Relaxed structures: Fm-3m Pt(100) on P-3m1 Hf2N2S(01-11)

13 cells of Pt(100) on 4 of Hf2N2S(01-11), with [01-2] along [10-1-1]; the film is strained by +3.1% and −2.3% in the plane and −0.5% along its normal. The learned potential PET-MAD placed the film on the substrate, for up to three pairs of terminations. DFT then relaxed up to 6 Å on each side of the interface, with the rest of the substrate held and the rest of the film rigid, and the same atoms of each slab alone.

The interface (Hf64N64Pt78S32), relaxed in r2SCAN+rVV10:
238
Lattice="5.3562 7.1024 0 -8.927 7.1024 0 0 0 46.08" pbc="T T F"
N -3.577 5.532 6.783
N -0.006 5.532 6.783
N 3.565 5.532 6.783
N -1.791 12.635 6.783
S 0.005 2.263 7.411
S -5.351 9.365 7.411
S -1.781 9.365 7.411
S 1.79 9.365 7.411
Hf -5.361 4.668 7.457
Hf -1.791 4.668 7.457
Hf 1.78 4.668 7.457
Hf -3.576 11.771 7.457
Hf -7.149 7.328 7.8
Hf -3.578 7.328 7.8
Hf -0.007 7.328 7.8
Hf 3.564 7.328 7.8
N -5.362 6.498 8.533
N -1.791 6.498 8.533
N 1.779 6.498 8.533
N -3.577 13.6 8.533
N -1.784 3.997 9.474
N 1.787 3.997 9.474
N -3.57 11.1 9.474
N 0.001 11.1 9.474
Hf -3.571 3.123 10.201
Hf 0 3.123 10.201
Hf -5.356 10.225 10.201
Hf -1.785 10.225 10.201
S -7.143 8.099 10.389
S -3.572 8.099 10.389
S -0.002 8.099 10.389
S 3.569 8.099 10.389
Hf -5.356 5.913 10.516
Hf -1.785 5.913 10.516
Hf 1.786 5.913 10.516
Hf -3.57 13.015 10.516
N -3.57 5.053 11.192
N 0.001 5.053 11.192
N 3.572 5.053 11.192
N -1.785 12.155 11.192
N 0 2.631 12.297
N -5.356 9.734 12.297
N -1.785 9.734 12.297
N 1.785 9.734 12.297
Hf -1.785 1.782 13.031
Hf -7.142 8.884 13.031
Hf -3.571 8.884 13.031
Hf 0 8.884 13.031
S -5.356 6.732 13.135
S -1.785 6.732 13.135
S 1.785 6.732 13.135
S -3.571 13.835 13.135
Hf -3.571 4.58 13.239
Hf 0 4.58 13.239
Hf -5.356 11.683 13.239
Hf -1.785 11.683 13.239
N -1.785 3.731 13.973
N 1.785 3.731 13.973
N -3.571 10.833 13.973
N 0 10.833 13.973
N -7.142 8.387 15.08
N -3.571 8.387 15.08
N 0 8.387 15.08
N 3.571 8.387 15.08
Hf 0 0.435 15.815
Hf -5.356 7.538 15.815
Hf -1.785 7.538 15.815
Hf 1.785 7.538 15.815
S -3.571 5.386 15.919
S 0 5.386 15.919
S 3.571 5.386 15.919
S -1.785 12.488 15.919
Hf -1.785 3.234 16.023
Hf 1.785 3.234 16.023
Hf -3.571 10.336 16.023
Hf 0 10.336 16.023
N 0 2.384 16.757
N -5.356 9.487 16.757
N -1.785 9.487 16.757
N 1.785 9.487 16.757
N -5.356 7.041 17.864
N -1.785 7.041 17.864
N 1.785 7.041 17.864
N -3.571 14.143 17.864
Hf -7.142 6.191 18.599
Hf -3.571 6.191 18.599
Hf 0 6.191 18.599
Hf 3.571 6.191 18.599
S -1.785 4.039 18.703
S 1.785 4.039 18.703
S -3.571 11.142 18.703
S 0 11.142 18.703
Hf 0 1.887 18.807
Hf -5.356 8.99 18.807
Hf -1.785 8.99 18.807
Hf 1.785 8.99 18.807
N -7.142 8.14 19.541
N -3.571 8.14 19.541
N 0 8.14 19.541
N 3.571 8.14 19.541
N -7.142 5.694 20.648
N -3.571 5.694 20.648
N 0 5.694 20.648
N 3.571 5.694 20.648
Hf -5.356 4.845 21.383
Hf -1.785 4.845 21.383
Hf 1.785 4.845 21.383
Hf -3.571 11.947 21.383
S 0 2.693 21.487
S -5.356 9.795 21.487
S -1.785 9.795 21.487
S 1.785 9.795 21.487
Hf -7.142 7.643 21.591
Hf -3.571 7.643 21.591
Hf 0 7.643 21.591
Hf 3.571 7.643 21.591
N -5.356 6.794 22.325
N -1.785 6.794 22.325
N 1.785 6.794 22.325
N -3.571 13.896 22.325
N -5.369 4.356 23.439
N -1.79 4.353 23.43
N 1.806 4.353 23.427
N -3.563 11.454 23.436
Hf 0.007 3.509 24.14
Hf -3.585 3.501 24.173
Hf -5.357 10.603 24.189
Hf -1.794 10.6 24.208
S -7.144 8.431 24.279
S -3.587 8.445 24.319
S -0.008 8.437 24.315
S 3.572 8.444 24.29
Hf -5.358 6.298 24.361
Hf -1.777 6.301 24.358
Hf 1.806 6.302 24.362
Hf -3.567 13.395 24.356
N -3.568 5.483 25.105
N 0.018 5.482 25.076
N 3.591 5.467 25.115
N -1.786 12.589 25.136
N -3.617 2.965 26.177
N -0.004 3.001 26.152
N -5.467 10.103 26.219
N -1.849 10.087 26.222
Hf -1.814 2.141 26.968
Hf -7.227 9.233 26.989
Hf -3.617 9.272 27.046
Hf -3.596 4.935 27.141
Hf -0.053 4.907 27.109
Hf -0.015 9.257 27.066
S 0.031 0.116 27.219
Hf 3.47 4.913 27.162
S -1.772 7.146 27.22
S 1.872 7.127 27.217
S -5.38 7.186 27.243
Hf -1.844 12.051 27.179
N -1.808 4.09 27.715
N -0.033 11.232 27.732
N -3.656 11.235 27.792
N 1.686 4.083 28.047
Pt -0.013 1.253 29.295
Pt 2.938 6.831 29.38
Pt -0.949 7.35 29.42
Pt -4.85 7.841 29.437
Pt 1.343 8.991 29.543
Pt -1.71 3.415 29.613
Pt -2.568 9.456 29.63
Pt -6.53 9.945 29.572
Pt 0.751 5.177 29.682
Pt -0.304 11.109 29.704
Pt -4.215 11.734 29.685
Pt -3.29 5.667 29.826
Pt -7.276 6.195 29.764
Pt 0.315 3.12 31.503
Pt -6.924 8.16 31.549
Pt 3.378 8.643 31.525
Pt -3.633 3.704 31.642
Pt 2.746 4.868 31.579
Pt -1.213 5.408 31.573
Pt -5.278 5.968 31.637
Pt 1.055 7.039 31.56
Pt -2.925 7.606 31.603
Pt -0.6 9.162 31.606
Pt -4.623 9.712 31.561
Pt -3.943 13.626 31.566
Pt -2.249 11.375 31.651
Pt 0.008 1.289 33.529
Pt -1.619 3.466 33.526
Pt 0.717 5.096 33.501
Pt -3.257 5.665 33.514
Pt -7.271 6.223 33.522
Pt 3.046 6.757 33.531
Pt 1.396 8.919 33.536
Pt -2.604 9.475 33.537
Pt -6.602 10.028 33.511
Pt -4.25 11.659 33.539
Pt -0.933 7.286 33.556
Pt -4.939 7.853 33.56
Pt -0.257 11.113 33.562
Pt 0.359 3.197 35.465
Pt -3.624 3.743 35.465
Pt 2.694 4.836 35.465
Pt -1.289 5.382 35.465
Pt -5.272 5.928 35.465
Pt 1.046 7.021 35.465
Pt -2.937 7.567 35.465
Pt -6.92 8.114 35.465
Pt 3.381 8.66 35.465
Pt -0.602 9.206 35.465
Pt -4.585 9.753 35.465
Pt -2.25 11.392 35.465
Pt -3.898 13.577 35.465
Pt 0.016 1.285 37.413
Pt -1.632 3.47 37.413
Pt 0.703 5.109 37.413
Pt -3.28 5.656 37.413
Pt -7.263 6.202 37.413
Pt 3.038 6.748 37.413
Pt -0.945 7.295 37.413
Pt -4.928 7.841 37.413
Pt 1.39 8.934 37.413
Pt -2.593 9.48 37.413
Pt -6.576 10.027 37.413
Pt -0.259 11.119 37.413
Pt -4.241 11.665 37.413
Pt 0.359 3.199 39.314
Pt -3.624 3.745 39.314
Pt 2.693 4.838 39.314
Pt -1.29 5.384 39.314
Pt -5.272 5.93 39.314
Pt 1.045 7.023 39.314
Pt -2.938 7.569 39.314
Pt -6.92 8.116 39.314
Pt 3.38 8.662 39.314
Pt -0.603 9.208 39.314
Pt -4.586 9.755 39.314
Pt -2.251 11.394 39.314
Pt -3.899 13.579 39.314

The strained slab of Fm-3m Pt(100) alone (Pt78), relaxed in r2SCAN+rVV10:
78
Lattice="5.3562 7.1024 0 -8.927 7.1024 0 0 0 23.04" pbc="T T F"
Pt 0.018 1.288 6.728
Pt -1.631 3.473 6.728
Pt 0.702 5.11 6.728
Pt -3.279 5.658 6.728
Pt -7.262 6.204 6.728
Pt 3.038 6.75 6.728
Pt -0.945 7.296 6.727
Pt -4.928 7.843 6.728
Pt 1.39 8.936 6.727
Pt -2.594 9.482 6.727
Pt -6.577 10.027 6.728
Pt -0.258 11.122 6.727
Pt -4.241 11.668 6.727
Pt 0.359 3.199 8.626
Pt -3.624 3.746 8.624
Pt 2.693 4.838 8.624
Pt -1.289 5.385 8.625
Pt -5.272 5.931 8.625
Pt 1.046 7.023 8.623
Pt -2.937 7.57 8.625
Pt -6.92 8.116 8.625
Pt 3.38 8.663 8.624
Pt -0.602 9.209 8.623
Pt -4.585 9.755 8.624
Pt -2.25 11.394 8.624
Pt -3.899 13.58 8.624
Pt 0.014 1.287 10.558
Pt -1.634 3.472 10.558
Pt 0.701 5.112 10.558
Pt -3.282 5.658 10.558
Pt -7.265 6.204 10.558
Pt 3.036 6.75 10.558
Pt -0.946 7.297 10.558
Pt -4.929 7.843 10.558
Pt 1.388 8.936 10.558
Pt -2.595 9.482 10.558
Pt -6.577 10.029 10.558
Pt -0.26 11.121 10.558
Pt -4.243 11.668 10.558
Pt 0.358 3.199 12.492
Pt -3.625 3.746 12.492
Pt 2.692 4.838 12.492
Pt -1.29 5.385 12.492
Pt -5.273 5.931 12.492
Pt 1.044 7.024 12.492
Pt -2.938 7.57 12.492
Pt -6.921 8.117 12.492
Pt 3.379 8.663 12.492
Pt -0.604 9.209 12.492
Pt -4.587 9.755 12.492
Pt -2.252 11.395 12.492
Pt -3.9 13.58 12.492
Pt 0.015 1.288 14.44
Pt -1.633 3.473 14.44
Pt 0.701 5.112 14.44
Pt -3.282 5.659 14.44
Pt -7.264 6.205 14.44
Pt 3.036 6.751 14.44
Pt -0.947 7.298 14.44
Pt -4.93 7.844 14.44
Pt 1.388 8.937 14.44
Pt -2.595 9.483 14.44
Pt -6.578 10.029 14.44
Pt -0.26 11.122 14.44
Pt -4.243 11.668 14.44
Pt 0.357 3.201 16.341
Pt -3.626 3.748 16.341
Pt 2.692 4.84 16.341
Pt -1.291 5.387 16.341
Pt -5.274 5.933 16.341
Pt 1.044 7.026 16.341
Pt -2.939 7.572 16.341
Pt -6.922 8.118 16.341
Pt 3.379 8.665 16.341
Pt -0.604 9.211 16.341
Pt -4.587 9.758 16.341
Pt -2.252 11.396 16.341
Pt -3.9 13.582 16.341
